Relaxed structures from a DFT study of interstitial H in amorphous In-Ga-Zn oxide (In:Ga:Zn = 2:1:1)

They can include metastable forms and reference structures, such as a clean host or a free molecule. Learned potentials proposed many of the starting structures, and made any amorphous part.

A periodic cell (Ga18HIn36O99Zn18, charge -1), relaxed in r2SCAN:
172
Lattice="12.999 0 0 0 12.999 0 0 0 12.999" pbc="T T T"
O 4.308 7.607 0.013
In 7.47 9.436 0.046
O 5.504 10.038 0.053
In 6.582 0.428 0.244
In 9.963 4.61 0.232
Zn 0.738 1.288 0.304
O 9.568 9.493 0.341
O 7.88 11.738 0.397
O 7.9 5.024 0.509
O 0.69 10.272 0.504
In 3.473 2.494 0.598
In 0.55 4.639 0.734
O 10.813 12.242 0.845
In 2.324 11.751 0.919
In 10.633 1.285 0.982
In 6.46 3.571 1.04
O 4.529 4.324 1.085
In 0.117 8.17 1.1
O 5.344 1.634 1.387
O 12.382 2.745 1.403
O 12.447 6.217 1.548
Ga 7.863 6.618 1.596
O 8.483 0.968 1.699
O 0.647 12.846 1.716
Zn 3.789 8.057 1.797
Zn 5.452 10.757 1.834
H 10.275 4.224 1.909
In 12.261 11.175 1.879
O 1.931 7.772 2.041
O 9.601 6.853 2.234
Ga 8.351 12.12 2.185
O 11.801 9.17 2.346
O 3.829 11.867 2.285
O 7.55 8.916 2.362
In 9.699 9.013 2.384
O 2.903 1.964 2.703
O 1.653 4.754 2.694
O 6.605 12.002 2.798
O 7.451 3.78 2.886
O 6.565 6.478 2.92
O 4.798 9.192 2.988
Zn 4.717 0.708 3.064
O 10.833 1.348 3.118
O 9.598 11.162 3.12
Zn 1.387 0.715 3.249
Ga 11.956 2.828 3.211
In 11.282 6.121 3.258
Ga 1.701 6.522 3.377
In 8.236 1.982 3.538
Ga 6.31 8.274 3.605
Ga 2.139 3.331 3.74
Zn 3.699 10.865 3.964
O 12.464 11.286 4.036
O 0.519 2.342 4.128
O 11.322 4.257 4.117
Ga 7.014 5.084 4.104
O 0.074 6.806 4.192
O 6.232 1.456 4.257
O 3.178 6.8 4.423
In 10.798 12.696 4.435
O 9.877 8.763 4.539
O 8.659 0.155 4.667
O 1.988 12.71 4.688
O 2.561 9.715 4.917
Zn 11.539 9.712 4.947
O 4.543 12.393 4.862
Zn 8.93 10.455 4.97
In 6.599 12.399 4.998
O 9.17 2.806 5.211
O 5.652 4.557 5.213
O 2.892 3.648 5.349
O 8.264 5.777 5.29
O 7.095 10.353 5.305
Zn 3.873 5.313 5.416
O 5.931 7.848 5.372
In 1.094 11.046 5.521
Zn 5.569 2.662 5.615
O 10.926 6.394 5.84
Zn 9.267 7.438 5.807
In 3.724 8.258 5.938
O 10.433 11.187 5.946
Ga 3.234 0.16 6.024
Zn 0.028 1.981 6.035
In 10.202 4.403 6.008
Ga 12.675 7.02 5.97
O 11.736 0.558 6.091
O 12.734 8.848 6.181
In 8.592 1.324 6.493
Zn 6.79 6.455 6.535
O 4.322 1.52 6.763
O 1.599 1.312 6.933
Ga 6.705 9.434 6.853
O 6.948 2.445 7.107
Zn 2.772 2.814 7.147
O 11.943 3.346 7.092
O 0.72 6.108 7.139
O 3.817 6.358 7.128
O 7.135 12.793 7.061
O 8.024 8.091 7.247
O 2.715 11.788 7.16
O 4.936 9.39 7.289
O 0.058 11.365 7.33
Ga 11.316 12.153 7.37
O 9.077 4.332 7.792
O 2.363 8.825 7.804
O 9.853 0.527 7.903
Zn 0.519 9.478 7.851
O 6.395 5.411 8.051
In 5.739 0.955 8.343
Zn 11.3 1.925 8.295
Ga 7.288 3.825 8.262
In 12.961 4.707 8.481
In 2.255 6.859 8.485
O 7.308 10.348 8.502
In 1.327 12.879 8.487
O 2.59 4.062 8.598
In 3.63 10.443 8.558
In 4.521 4.887 8.689
O 10.381 10.979 8.67
In 8.533 12.07 8.665
O 12.258 0.279 9.031
O 5.446 2.986 9.138
O 4.774 12.18 9.216
O 11.173 5.494 9.26
In 8.361 8.733 9.387
Ga 9.652 4.465 9.571
O 12.947 9.203 9.618
O 7.337 0.388 9.802
O 2.507 1.078 9.811
O 0.274 3.161 9.83
Ga 11.29 9.877 9.812
O 1.998 11.346 9.849
O 10.428 2.721 9.863
O 0.825 6.236 9.876
O 7.95 3.619 10.014
O 3.853 6.403 10.005
Zn 5.312 7.621 10.008
O 10.26 8.398 10.144
O 7.15 7.342 10.238
O 4.844 9.512 10.327
In 2.228 2.999 10.504
In 6.226 11.252 10.499
Ga 11.629 12.867 10.712
In 8.663 1.791 10.883
In 11.363 6.701 10.916
Zn 5.884 3.259 11.009
In 3.425 12.673 11.028
O 9.787 12.939 10.981
O 8.041 10.292 11.056
O 2.37 8.51 11.241
O 11.781 11.06 11.226
O 9.386 5.614 11.276
In 0.998 10.096 11.292
In 11.912 2.965 11.358
Ga 1.403 6.982 11.442
O 5.982 5.17 11.513
O 3.941 3.356 11.612
Ga 7.556 6.11 11.645
O 5.367 12.623 11.822
O 12.308 1.005 11.994
O 12.779 7.785 12.046
Ga 4.03 9.227 12.052
O 11.875 4.87 12.208
O 3.016 10.833 12.214
O 7.043 2.267 12.299
In 9.718 11.261 12.294
In 4.11 5.559 12.398
O 9.984 2.587 12.502
O 2.009 5.741 12.606
O 1.46 3.016 12.696
O 2.642 0.584 12.858
O 7.503 7.406 12.98

A periodic cell (Ga18HIn36O99Zn18, charge -1), relaxed in HSE06:
172
Lattice="12.999 0 0 0 12.999 0 0 0 12.999" pbc="T T T"
O 4.295 7.6 0.018
In 7.467 9.429 0.048
O 5.513 10.022 0.065
In 6.565 0.429 0.206
In 9.942 4.565 0.181
Zn 0.744 1.271 0.288
O 9.534 9.532 0.36
O 7.873 11.787 0.411
O 7.897 5.001 0.512
O 0.699 10.286 0.474
In 3.474 2.489 0.592
In 0.559 4.635 0.71
O 10.838 12.264 0.842
In 2.34 11.756 0.903
In 10.622 1.29 1.025
In 6.461 3.553 1.057
O 4.543 4.307 1.065
In 0.115 8.192 1.06
O 5.35 1.619 1.371
O 12.349 2.755 1.411
O 12.49 6.23 1.502
Ga 7.886 6.586 1.587
O 8.501 0.988 1.747
O 0.675 12.836 1.715
Zn 3.754 8.043 1.8
H 10.295 4.332 1.875
Zn 5.462 10.731 1.853
In 12.277 11.187 1.867
O 1.892 7.786 2.053
Ga 8.327 12.145 2.205
O 9.594 6.889 2.254
O 11.784 9.195 2.266
O 3.823 11.844 2.282
O 7.541 8.961 2.384
In 9.691 9.036 2.394
O 2.893 1.988 2.677
O 1.626 4.767 2.694
O 6.585 12.018 2.817
O 7.446 3.776 2.894
O 6.59 6.479 2.907
Zn 4.769 0.657 3.043
O 4.784 9.171 2.984
O 10.871 1.329 3.142
In 11.28 6.063 3.139
O 9.579 11.181 3.124
Zn 1.412 0.726 3.244
Ga 11.963 2.825 3.225
Ga 1.637 6.534 3.382
In 8.218 1.986 3.568
Ga 6.304 8.263 3.589
Ga 2.136 3.342 3.724
Zn 3.705 10.858 3.97
O 12.46 11.272 4.032
O 0.525 2.353 4.133
O 11.295 4.264 4.102
Ga 7.011 5.091 4.106
O 12.988 6.778 4.182
O 6.234 1.451 4.267
O 3.106 6.811 4.441
In 10.796 12.686 4.446
O 9.884 8.766 4.546
O 8.657 0.161 4.688
O 2 12.724 4.695
O 2.563 9.734 4.949
O 4.554 12.382 4.871
Zn 11.537 9.715 4.997
Zn 8.93 10.453 4.963
In 6.603 12.406 5.024
O 9.177 2.803 5.219
O 5.639 4.559 5.187
O 2.901 3.642 5.327
O 8.252 5.785 5.292
O 7.105 10.381 5.347
Zn 3.859 5.322 5.394
O 5.912 7.851 5.351
In 1.094 11.071 5.508
Zn 5.567 2.668 5.617
Zn 9.283 7.429 5.818
In 3.723 8.259 5.937
Ga 3.251 0.151 6.031
Zn 0.031 1.969 6.04
In 10.202 4.397 6.017
O 10.902 6.368 6.015
Ga 12.638 6.985 5.976
O 10.434 11.189 5.953
O 11.742 0.543 6.092
O 12.727 8.808 6.196
In 8.593 1.33 6.5
Zn 6.791 6.474 6.539
O 4.332 1.508 6.769
O 1.599 1.308 6.947
Ga 6.707 9.452 6.874
O 6.952 2.444 7.104
Zn 2.777 2.809 7.124
O 11.941 3.339 7.104
O 0.724 6.071 7.115
O 3.833 6.357 7.111
O 7.14 12.804 7.074
O 2.72 11.795 7.169
O 8.008 8.104 7.257
O 4.94 9.382 7.298
O 0.069 11.354 7.311
Ga 11.328 12.149 7.372
O 9.082 4.295 7.799
O 2.375 8.812 7.814
Zn 0.526 9.461 7.845
O 9.851 0.531 7.895
O 6.403 5.396 8.041
In 5.753 0.956 8.345
Zn 11.296 1.914 8.298
Ga 7.289 3.812 8.272
In 2.267 6.832 8.44
In 12.931 4.726 8.482
In 3.631 10.446 8.545
O 7.322 10.359 8.521
In 1.332 12.875 8.486
O 2.648 4.038 8.594
In 4.542 4.889 8.689
O 10.38 10.994 8.676
In 8.54 12.082 8.663
O 12.261 0.261 9.028
O 5.476 2.984 9.142
O 4.786 12.178 9.205
O 11.165 5.49 9.294
In 8.359 8.741 9.395
Ga 9.657 4.445 9.567
O 12.948 9.255 9.625
O 7.353 0.394 9.796
O 2.491 1.065 9.829
O 0.299 3.211 9.842
O 0.849 6.251 9.83
Ga 11.282 9.89 9.825
O 2.017 11.348 9.844
O 10.443 2.715 9.88
O 7.967 3.606 10.021
O 3.86 6.407 9.972
Zn 5.304 7.635 9.99
O 10.255 8.405 10.133
O 7.146 7.362 10.244
O 4.837 9.517 10.332
In 2.247 2.994 10.483
In 6.224 11.239 10.482
Ga 11.623 12.862 10.711
In 8.669 1.785 10.886
In 11.32 6.699 10.936
Zn 5.886 3.27 11.017
In 3.432 12.667 11.018
O 9.786 12.948 10.995
O 8.025 10.298 11.074
O 11.747 11.065 11.24
O 9.37 5.617 11.281
O 2.357 8.512 11.281
In 1.021 10.107 11.277
In 11.934 2.953 11.35
Ga 1.396 6.975 11.408
O 5.975 5.185 11.511
O 3.935 3.351 11.61
Ga 7.543 6.125 11.64
O 5.371 12.608 11.795
O 12.343 1.007 11.954
O 12.763 7.747 12.026
Ga 4.032 9.226 12.058
O 11.86 4.842 12.2
O 3.029 10.838 12.209
O 7.049 2.264 12.305
In 9.704 11.29 12.319
In 4.109 5.556 12.402
O 9.989 2.555 12.513
O 2.012 5.729 12.566
O 1.469 3.008 12.72
O 2.66 0.578 12.849
O 7.528 7.401 12.991

A periodic cell (Ga18HIn36O99Zn18, charge -1), relaxed in r2SCAN:
172
Lattice="12.999 0 0 0 12.999 0 0 0 12.999" pbc="T T T"
In 7.425 9.335 0.031
O 5.493 9.988 0.117
In 6.597 0.462 0.171
Zn 0.835 1.197 0.194
O 7.851 11.778 0.352
O 9.432 9.55 0.497
In 3.485 2.553 0.579
O 0.73 10.291 0.615
In 0.518 4.659 0.774
O 10.793 12.237 0.825
In 10.641 1.319 0.915
In 6.508 3.709 0.879
O 8.265 4.927 0.974
In 2.365 11.743 0.985
O 4.527 4.353 1.078
In 0.103 8.21 1.156
O 5.353 1.669 1.28
O 12.093 3.055 1.401
O 12.452 6.252 1.614
O 8.504 0.972 1.689
Ga 7.936 6.672 1.698
O 0.673 12.897 1.724
Zn 3.799 8.034 1.755
Zn 5.479 10.776 1.849
In 12.265 11.228 1.905
O 1.947 7.76 2.039
Ga 8.404 12.11 2.125
O 9.691 6.877 2.305
O 7.551 8.715 2.387
O 11.805 9.22 2.408
O 3.875 11.912 2.388
In 9.704 9.03 2.468
O 2.902 1.958 2.683
O 1.661 4.748 2.713
O 6.681 11.929 2.807
Zn 4.644 0.796 2.897
O 7.094 3.632 2.921
O 6.516 6.412 2.922
O 10.969 1.253 3.047
O 4.789 9.172 2.967
Ga 11.919 2.828 3.214
O 9.598 11.173 3.161
Zn 1.388 0.698 3.306
In 11.339 6.198 3.369
Ga 1.738 6.516 3.378
In 8.017 1.919 3.5
Ga 6.251 8.197 3.622
Ga 2.149 3.316 3.734
O 11.151 4.252 4.014
Zn 3.75 10.716 3.981
O 0.507 2.36 4.111
Ga 6.95 5.019 4.091
O 12.5 11.33 4.085
O 5.995 1.299 4.255
O 0.157 6.789 4.271
O 3.22 6.774 4.415
In 10.764 12.701 4.429
O 8.6 0.176 4.632
O 9.905 8.781 4.604
O 2.132 12.689 4.69
O 2.522 9.643 4.961
Zn 11.556 9.768 4.989
Zn 8.935 10.444 5.049
In 6.594 12.297 4.967
O 9.029 2.83 5.116
O 8.235 5.759 5.236
O 2.943 3.573 5.338
O 5.644 4.55 5.304
O 7.108 10.246 5.324
O 4.649 11.821 5.287
Zn 3.848 5.278 5.414
O 5.843 7.848 5.403
Zn 5.465 2.63 5.58
In 1.126 11.064 5.57
O 10.935 6.387 5.757
Zn 9.258 7.42 5.815
In 10.128 4.401 5.923
Zn 12.995 1.971 6.026
Ga 12.672 7.048 6.021
In 3.663 8.198 5.996
O 10.407 11.236 5.992
Ga 3.398 12.96 6.038
O 11.671 0.592 6.079
O 12.706 8.865 6.231
In 8.573 1.341 6.443
Zn 6.765 6.394 6.508
O 4.295 1.423 6.748
Ga 6.667 9.322 6.848
O 1.481 1.314 7.006
O 11.899 3.375 7.023
O 7.152 12.791 7.021
O 6.894 2.437 7.054
Zn 2.744 2.709 7.127
O 3.724 6.312 7.135
O 0.683 6.161 7.234
O 7.98 7.987 7.22
O 2.645 11.741 7.198
O 0.031 11.37 7.369
Ga 11.323 12.228 7.409
O 4.992 9.005 7.631
O 9.066 4.396 7.748
O 2.309 8.83 7.833
O 9.798 0.625 7.909
Zn 0.428 9.487 7.933
O 6.352 5.386 8.055
Ga 7.296 3.826 8.166
In 5.76 0.932 8.324
Zn 11.244 1.994 8.266
In 0.006 4.611 8.426
O 7.327 10.312 8.438
In 8.53 12.05 8.55
In 1.295 12.869 8.53
O 2.517 4.022 8.552
In 4.461 4.831 8.626
In 2.242 6.883 8.564
In 3.623 10.433 8.569
O 10.422 11.128 8.742
O 12.242 0.423 8.991
O 5.329 2.924 9.107
O 11.245 5.451 9.229
O 4.794 12.183 9.152
In 8.34 8.692 9.351
Ga 9.636 4.535 9.537
Zn 5.197 7.837 9.502
O 10.305 8.332 9.625
O 12.818 9.043 9.677
O 7.373 0.311 9.798
O 2.082 11.3 9.833
O 2.455 1.041 9.889
O 10.426 2.801 9.86
O 0.291 3.183 9.884
O 7.892 3.529 9.898
O 0.829 6.266 9.971
O 3.935 6.385 9.971
Ga 11.239 10.012 9.964
O 6.963 7.399 10.15
O 4.823 9.598 10.337
In 11.785 7.059 10.391
In 6.257 11.27 10.444
In 2.245 2.988 10.494
Ga 11.716 12.985 10.715
In 8.707 1.788 10.836
Zn 5.929 3.239 10.915
O 12.366 11.321 10.989
In 3.437 12.621 11.033
O 9.211 5.605 11.103
O 7.952 10.19 11.061
O 9.882 12.992 11.068
O 2.426 8.502 11.174
In 1.052 10.101 11.313
In 11.893 3.069 11.372
H 10.508 9.88 11.41
Ga 7.476 6.217 11.463
O 3.948 3.43 11.562
Ga 1.472 7.004 11.561
O 5.37 12.588 11.796
O 6.164 5.003 11.858
Ga 4.067 9.213 12.032
O 12.267 1.133 12.077
O 12.866 7.86 12.089
O 7.082 2.274 12.235
O 11.899 4.976 12.198
O 3.02 10.803 12.273
In 9.652 11.253 12.284
In 4.147 5.56 12.362
O 9.958 2.718 12.507
O 2.039 5.704 12.647
O 1.468 2.999 12.799
O 2.706 0.558 12.873
In 9.995 4.821 12.969
O 7.581 7.281 12.973
O 4.321 7.584 12.98

A periodic cell (Ga18HIn36O99Zn18, charge -1), relaxed in HSE06:
172
Lattice="12.999 0 0 0 12.999 0 0 0 12.999" pbc="T T T"
In 7.415 9.33 0.009
In 6.577 0.472 0.14
O 5.497 9.978 0.121
Zn 0.834 1.212 0.221
O 7.847 11.837 0.35
O 9.382 9.599 0.521
In 3.489 2.546 0.574
O 0.746 10.293 0.597
In 0.52 4.647 0.775
O 10.826 12.246 0.813
In 6.515 3.705 0.892
In 10.643 1.31 0.952
O 8.255 4.937 0.957
In 2.369 11.747 0.97
O 4.543 4.334 1.066
In 0.103 8.204 1.128
O 5.351 1.657 1.268
O 12.138 2.986 1.418
O 12.492 6.247 1.624
O 8.53 0.981 1.731
Ga 7.947 6.684 1.696
Zn 3.776 8.025 1.746
O 0.694 12.878 1.736
Zn 5.476 10.762 1.857
In 12.282 11.222 1.894
O 1.926 7.765 2.043
Ga 8.385 12.125 2.133
O 9.696 6.887 2.322
O 11.789 9.231 2.32
O 7.557 8.69 2.403
O 3.859 11.892 2.382
In 9.707 9.035 2.465
O 2.911 1.964 2.684
O 1.663 4.75 2.718
O 6.675 11.921 2.817
Zn 4.654 0.783 2.889
O 7.123 3.628 2.915
O 6.52 6.397 2.908
O 4.784 9.154 2.96
O 10.992 1.23 3.071
Ga 11.931 2.809 3.227
O 9.588 11.182 3.154
Zn 1.406 0.706 3.306
In 11.341 6.165 3.339
Ga 1.708 6.519 3.377
In 8.018 1.915 3.517
Ga 6.239 8.17 3.61
Ga 2.152 3.318 3.732
O 11.145 4.237 4.002
Zn 3.758 10.7 3.982
O 0.518 2.364 4.125
Ga 6.947 5.013 4.083
O 12.495 11.298 4.088
O 6.006 1.298 4.252
O 0.125 6.778 4.271
O 3.18 6.785 4.428
In 10.764 12.684 4.434
O 8.599 0.173 4.647
O 9.91 8.789 4.598
O 2.126 12.719 4.719
O 2.526 9.664 4.997
Zn 8.931 10.448 5.018
In 6.596 12.304 4.974
O 9.037 2.816 5.122
Zn 11.543 9.773 5.065
O 8.222 5.754 5.232
O 2.949 3.575 5.33
O 5.637 4.542 5.278
O 4.652 11.84 5.259
Zn 3.847 5.285 5.397
O 5.835 7.852 5.391
O 7.112 10.275 5.353
Zn 5.469 2.625 5.581
In 1.129 11.094 5.56
O 10.917 6.357 5.769
Zn 9.255 7.416 5.795
In 10.115 4.392 5.919
Zn 12.989 1.967 6.037
Ga 12.649 7.012 6.022
In 3.663 8.199 5.997
O 10.399 11.238 5.998
Ga 3.416 12.953 6.045
O 11.681 0.571 6.074
O 12.673 8.815 6.273
In 8.566 1.336 6.442
Zn 6.771 6.405 6.509
O 4.301 1.416 6.754
Ga 6.671 9.336 6.854
O 1.463 1.339 7.048
O 11.88 3.371 7.039
O 7.149 12.799 7.028
O 6.9 2.434 7.051
Zn 2.748 2.713 7.114
O 3.738 6.313 7.122
O 0.671 6.115 7.223
O 7.975 7.998 7.216
O 2.652 11.751 7.207
O 0.041 11.361 7.353
Ga 11.334 12.227 7.405
O 4.991 9.03 7.617
O 9.07 4.38 7.753
O 2.321 8.81 7.85
O 9.793 0.632 7.896
Zn 0.449 9.479 7.929
O 6.361 5.371 8.045
Ga 7.297 3.809 8.175
In 5.769 0.935 8.326
Zn 11.229 1.983 8.278
In 12.951 4.618 8.437
O 7.342 10.322 8.442
In 2.244 6.845 8.523
In 8.532 12.062 8.543
In 1.301 12.874 8.531
O 2.572 4.015 8.557
In 4.484 4.84 8.631
In 3.621 10.438 8.567
O 10.421 11.154 8.741
O 12.248 0.416 8.992
O 5.362 2.929 9.106
O 4.801 12.186 9.142
O 11.231 5.486 9.256
In 8.331 8.705 9.351
Ga 9.635 4.533 9.536
Zn 5.187 7.849 9.5
O 10.286 8.376 9.648
O 12.801 9.065 9.677
O 7.385 0.309 9.796
O 2.088 11.305 9.827
O 2.445 1.035 9.905
O 10.446 2.816 9.879
O 0.316 3.241 9.908
O 7.912 3.498 9.895
O 0.827 6.303 9.94
O 3.923 6.399 9.938
Ga 11.232 10.05 9.971
O 6.963 7.415 10.144
In 11.81 7.132 10.331
O 4.813 9.606 10.334
In 6.251 11.274 10.429
In 2.267 2.988 10.471
Ga 11.725 12.983 10.719
In 8.719 1.781 10.843
Zn 5.935 3.248 10.923
O 12.378 11.322 10.981
In 3.435 12.624 11.033
O 9.174 5.585 11.094
O 7.927 10.201 11.067
O 9.893 12.997 11.069
O 2.406 8.52 11.217
In 1.064 10.122 11.31
In 11.913 3.048 11.381
H 10.492 9.922 11.427
Ga 7.457 6.231 11.46
Ga 1.468 7.002 11.543
O 3.944 3.427 11.561
O 6.144 5.023 11.841
O 5.367 12.592 11.77
Ga 4.063 9.219 12.03
O 12.301 1.13 12.055
O 12.849 7.818 12.079
O 7.09 2.283 12.246
O 11.875 4.905 12.26
O 3.031 10.819 12.265
In 9.635 11.282 12.304
In 4.139 5.551 12.378
O 9.957 2.671 12.519
O 2.037 5.699 12.623
O 1.492 3.004 12.829
O 2.708 0.557 12.874
In 9.946 4.768 12.915
O 7.593 7.289 12.968
O 4.311 7.58 12.971

A periodic cell (Ga18HIn36O99Zn18, charge -1), relaxed in r2SCAN:
172
Lattice="12.999 0 0 0 12.999 0 0 0 12.999" pbc="T T T"
O 4.276 7.61 0
O 5.534 9.994 0.071
In 6.629 0.462 0.205
Zn 0.808 1.243 0.248
O 9.559 9.504 0.306
In 10.382 5.62 0.38
O 0.744 10.426 0.435
O 7.876 11.707 0.377
In 3.589 2.57 0.582
In 6.68 3.83 0.766
In 0.615 4.624 0.771
O 8.418 5.079 0.82
In 10.61 1.317 0.946
In 0.064 8.073 0.87
In 2.399 11.776 0.947
O 10.783 12.239 0.897
O 4.662 4.367 1.025
O 5.348 1.599 1.314
O 12.265 2.933 1.371
O 12.263 6.057 1.613
O 8.443 0.929 1.681
Ga 7.902 6.738 1.651
Zn 3.713 8.023 1.77
Zn 5.456 10.766 1.804
In 12.337 11.196 1.842
O 0.704 12.903 1.756
O 1.863 7.777 2.092
O 9.736 6.87 2.227
O 11.881 9.161 2.185
Ga 8.376 12.087 2.157
O 7.628 8.721 2.351
In 9.793 9.041 2.367
O 3.855 11.877 2.411
O 2.932 2.014 2.706
O 1.681 4.803 2.746
O 7.217 3.697 2.82
O 6.654 11.888 2.81
Zn 4.634 0.769 2.912
O 6.521 6.452 2.892
O 4.806 9.158 2.938
O 10.923 1.306 3.055
O 9.588 11.104 3.125
Ga 11.944 2.85 3.181
Zn 1.433 0.755 3.294
In 7.985 1.928 3.473
In 11.335 6.245 3.505
Ga 1.74 6.567 3.452
Ga 6.284 8.229 3.616
Ga 2.167 3.36 3.765
O 11.141 4.248 4.002
Ga 6.955 5.033 4.037
Zn 3.784 10.638 3.981
O 12.515 11.254 4.035
O 0.518 2.4 4.114
O 5.996 1.296 4.262
O 0.165 6.787 4.372
In 10.769 12.671 4.351
O 3.229 6.813 4.479
O 10.014 8.697 4.512
O 8.608 0.16 4.575
O 2.149 12.804 4.742
O 2.507 9.677 5.019
Zn 11.606 9.741 5.049
Zn 8.972 10.347 4.979
In 6.623 12.275 4.957
O 8.996 2.825 5.09
O 5.635 4.552 5.229
O 8.236 5.784 5.186
O 7.146 10.216 5.284
O 4.679 11.767 5.287
O 2.937 3.613 5.388
O 5.873 7.864 5.404
Zn 3.855 5.315 5.489
In 1.138 11.164 5.534
Zn 5.45 2.643 5.571
O 10.936 6.341 5.789
Zn 9.277 7.413 5.79
In 10.12 4.353 5.94
O 10.421 11.196 5.905
O 11.724 0.528 5.984
Zn 12.946 1.997 5.992
Ga 3.477 12.933 6.036
Ga 12.671 6.999 6.145
In 3.627 8.204 6.083
In 8.564 1.333 6.412
O 12.608 8.803 6.375
Zn 6.791 6.39 6.478
O 4.272 1.436 6.753
Ga 6.675 9.317 6.82
O 6.878 2.423 7.026
O 11.861 3.34 7.047
O 7.165 12.785 7
O 1.357 1.449 7.117
Zn 2.72 2.734 7.171
O 3.623 6.35 7.22
O 8.038 8.017 7.203
O 2.657 11.798 7.234
O 0.044 11.393 7.324
Ga 11.315 12.205 7.318
O 0.699 6.177 7.381
O 5.007 9.029 7.626
O 8.975 4.361 7.702
O 9.85 0.585 7.824
O 2.341 8.865 7.897
Zn 0.503 9.545 7.921
O 6.289 5.412 8.007
Ga 7.196 3.82 8.173
In 5.759 0.953 8.306
Zn 11.272 1.95 8.325
O 7.327 10.34 8.42
In 0.013 4.56 8.474
In 1.308 12.952 8.541
O 2.442 4.038 8.634
In 4.387 4.873 8.629
In 3.631 10.469 8.6
O 10.397 11.063 8.612
In 8.542 12.09 8.575
In 2.165 6.985 8.812
O 5.354 2.994 9.044
O 12.227 0.313 9.05
O 11.191 5.425 9.056
O 4.788 12.203 9.162
In 8.368 8.731 9.309
Ga 9.59 4.508 9.472
Zn 5.242 7.831 9.483
O 12.954 9.264 9.737
O 7.34 0.367 9.752
O 10.376 2.785 9.837
Ga 11.288 9.983 9.781
O 2.523 1.112 9.873
O 7.855 3.567 9.902
O 10.312 8.441 9.86
O 2.023 11.407 9.883
O 0.205 3.189 10.004
O 3.961 6.403 10.019
O 7.015 7.439 10.135
O 0.631 6.458 10.181
O 4.862 9.609 10.316
In 6.287 11.294 10.422
In 2.182 3.013 10.591
In 11.461 6.752 10.586
Ga 11.612 12.936 10.74
In 8.673 1.848 10.886
Zn 5.91 3.284 10.891
O 9.767 0.002 10.979
O 9.327 5.706 10.959
O 8.082 10.285 11.006
In 3.481 12.694 11.043
O 2.438 8.48 11.085
O 11.691 11.114 11.238
In 1.125 10.149 11.32
Ga 7.605 6.229 11.43
In 11.724 3.053 11.468
O 3.985 3.443 11.535
O 6.238 5.063 11.822
Ga 1.354 7.128 11.797
O 5.427 12.599 11.795
O 12.296 1.055 12.038
Ga 4.094 9.204 12.006
O 7.031 2.292 12.24
O 11.962 4.981 12.164
O 3.097 10.81 12.244
In 4.189 5.586 12.319
In 9.71 11.321 12.282
O 9.923 2.61 12.527
O 11.016 7.521 12.523
O 2.089 5.65 12.582
H 10.37 8.282 12.633
O 1.572 2.98 12.822
O 2.72 0.575 12.869
O 7.621 7.364 12.913
In 7.474 9.408 12.953
